Relaxed crystal structures

MgTa3O5 (P-1), relaxed in r2SCAN:
{"group": "P-1", "cell": {"a": 5.256, "b": 6.771, "c": 6.729, "alpha": 106.56, "beta": 81.35, "gamma": 74.7}, "sites": [["Mg", "2i", 0.7581, 0.4225, 0.5698], ["Ta", "2i", 0.0333, 0.296, 0.0757], ["Ta", "2i", 0.6378, 0.1236, 0.1814], ["Ta", "2i", 0.137, 0.9487, 0.2464], ["O", "2i", 0.5452, 0.8272, 0.0787], ["O", "2i", 0.0984, 0.6342, 0.1785], ["O", "2i", 0.6511, 0.4329, 0.2873], ["O", "2i", 0.1825, 0.2722, 0.3466], ["O", "2i", 0.7607, 0.1042, 0.4588]]}

Mg3Ta6O11 (P-3m1), no spin, relaxed in r2SCAN:
{"group": "P-3m1", "cell": {"a": 5.972, "c": 7.288}, "sites": [["Mg", "3f", 0.5, 0, 0.5], ["Ta", "6i", 0.849, 0.151, 0.1578], ["O", "3e", 0.5, 0, 0], ["O", "6i", 0.1658, 0.8342, 0.3297], ["O", "2d", "1/3", "2/3", 0.6582]]}

MgTa2O4 (Pmma), no spin, relaxed in r2SCAN:
{"group": "Pmma", "cell": {"a": 10.648, "b": 2.921, "c": 4.969}, "sites": [["Mg", "2a", 0, 0, 0], ["Ta", "2e", 0.25, 0, 0.6566], ["Ta", "2f", 0.25, 0.5, 0.1649], ["O", "4i", 0.1281, 0, 0.3189], ["O", "4j", 0.1215, 0.5, 0.8386]]}
